Relaxed point defects in MgHfO3 (R-3)

Each is one defect in a periodic cell, named by the atoms that it adds and removes. Nearby atoms may have rearranged, and its site needn't be the most stable one. Unless it was free, the lattice is the bulk crystal's, which may come from another functional.

One O vacancy (Hf16Mg16O47), relaxed in r2SCAN:
79
Lattice="5.3029 9.1849 0 0 -18.3697 0 0 6.1232 -9.4134" pbc="T T T"
Mg 0.002 -9.185 -9.112
Mg 2.652 -4.585 -9.11
Mg 2.659 4.596 -9.097
Mg 5.301 9.185 -9.112
O 1.065 -10.744 -8.228
O 0.822 -7.487 -8.223
O 3.719 -6.139 -8.217
O 0.773 -4.732 -8.221
O 3.459 -2.883 -8.214
O 1.048 -1.55 -8.214
O 3.429 -0.142 -8.223
O 0.819 1.699 -8.22
O 3.713 3.033 -8.215
O 0.786 4.453 -8.215
O 3.475 6.3 -8.215
O 3.406 9.05 -8.238
Hf 0.019 -12.253 -7.401
Hf 2.656 -7.644 -7.392
Hf 0.004 -3.063 -7.383
Hf 2.654 1.521 -7.388
Hf 0.001 -6.129 -6.736
Hf 2.664 -1.54 -6.736
Hf 0.013 3.06 -6.732
Hf 2.656 7.668 -6.748
O 1.887 -9.047 -5.906
O 1.84 -6.288 -5.907
O 4.561 -4.436 -5.905
O 1.593 -3.034 -5.899
O 4.487 -1.698 -5.89
O 1.878 0.134 -5.907
O 4.247 1.549 -5.906
O 1.838 2.88 -5.898
O 4.544 4.725 -5.898
O 4.463 7.473 -5.89
O 4.247 10.742 -5.908
Mg 0.005 -9.194 -5.018
Mg 2.653 -4.59 -5.013
Mg 0.002 -0.004 -5.015
Mg 2.655 4.59 -5.027
Mg 2.652 -7.652 -4.403
Mg 0.001 -3.066 -4.397
Mg 5.277 -3.049 -4.394
Mg 2.653 1.525 -4.403
O 1.059 -13.794 -3.521
O 0.813 -10.55 -3.509
O 3.711 -9.209 -3.513
O 0.773 -7.795 -3.514
O 3.47 -5.952 -3.52
O 1.061 -4.62 -3.511
O 3.416 -3.201 -3.511
O 0.814 -1.364 -3.511
O 3.711 -0.027 -3.509
O 0.771 1.391 -3.515
O 3.467 3.228 -3.516
O 3.428 5.981 -3.509
Hf 0.001 -15.305 -2.686
Hf 2.65 -10.715 -2.686
Hf 2.646 -1.528 -2.676
Hf 5.3 3.06 -2.683
Hf 2.649 -4.593 -2.027
Hf 5.301 0.001 -2.026
Hf 2.65 4.595 -2.033
Hf 5.298 9.189 -2.029
O 1.879 -12.104 -1.199
O 1.834 -9.35 -1.199
O 4.525 -7.509 -1.203
O 1.588 -6.098 -1.198
O 4.485 -4.756 -1.2
O 1.878 -2.922 -1.193
O 4.24 -1.503 -1.193
O 1.829 -0.166 -1.195
O 4.526 1.673 -1.2
O 1.587 3.087 -1.205
O 4.484 4.426 -1.198
O 4.241 7.683 -1.196
Mg 0.001 -12.245 -0.309
Mg 2.649 -7.652 -0.306
Mg 0 -3.062 -0.311
Mg 2.645 1.533 -0.317
